Computed properties of K2AuAgTe2 (C2/m)

K2AuAgTe2 was derived from Rb2AuCuTe2 (C2/m; itself a constructed crystal) by replacing Rb by K, then replacing Cu by Ag.

How was it computed?
We optimised the atoms and lattice with plane-wave PBEsol in GPAW, keeping the symmetry. We then ran the hybrid HSE06 (VASP) on the result. For comparison we relaxed it with the machine-learned potential PET-OMat-S.

Computing times, on virtual CPUs of a shared AMD EPYC server
Method | k-points | One run
PBEsol (GPAW) | 5×5×5 | 4.8 min on 2 CPUs
r2SCAN (VASP) | 5×5×5 | not given
TASK (VASP) | 5×5×5 | not given
PBE0-1/3 (VASP) | 3×3×3 | not given
HSE06 (VASP) | 3×3×3 | not given
PET-OMat-S | n/a | under 1 s on 1 CPU
One run is the wall time to compute the 6-atom cell from scratch, at fixed geometry with those k-points, plus any analysis of its bands, orbitals and charges, which differs between methods.

Spin-orbit coupling is left out of the properties listed below, though the crystal holds Te. Optical values are for the mean permittivity over polarisations, from direct transitions, broadened by 0.1 eV or more, and lack excitons, local fields and phonons. They have a k-mesh of their own (8×8×8), which can leave them a few per cent off. For HSE06 they come from the transitions of PBEsol, all moved by the difference between the direct gaps, which can jump by a few tenths of an eV where that gap changes its k-point or its bands. The onset of absorption is not the band gap. In tests on known crystals, it was typically 23% too low in PBEsol and 8% too low in r2SCAN, but 9% too high with the hybrid HSE06.

Where are the atoms?
The crystal is monoclinic (C2/m). Its primitive cell in POSCAR format:
K2AuAgTe2
1.0
7.94 -2.5039 0.1848
7.94 2.5039 0.1848
0.0449 0 5.5295
Ag K Te Au
1 2 2 1
Direct
0 0 0
0.3609 0.3609 0.2699
0.6391 0.6391 0.7301
0.1404 0.1404 0.2404
0.8596 0.8596 0.7596
0 0 0.5

What does the calculation predict?
Band gap (eV): PBEsol gives 1.07, HSE06 gives 1.82
Formation energy (eV/atom): PBEsol gives −0.557, PET-OMat-S gives −0.655
Volume per atom (Å³): PBEsol gives 36.64, PET-OMat-S gives 39.72
Onset of strong absorption (10 per μm), in eV: PBEsol gives 1.74, HSE06 gives 2.43

In PBEsol the gap is indirect; the valence edge is mainly Te p; the conduction edge is mainly Au p and Ag p. PBE0-1/3 typically makes a semiconductor's gap 1.1 eV too wide. The hybrid PBE0-1/3 in the program VASP disagrees on the band gap, giving 2.96 eV. Local-orbital LDA in the program SIESTA disagrees on the volume per atom, giving 32.72 Å³.

What is known of its stability?
At 0 K, PET-OMat-S finds no imaginary vibration in a supercell of 48 atoms.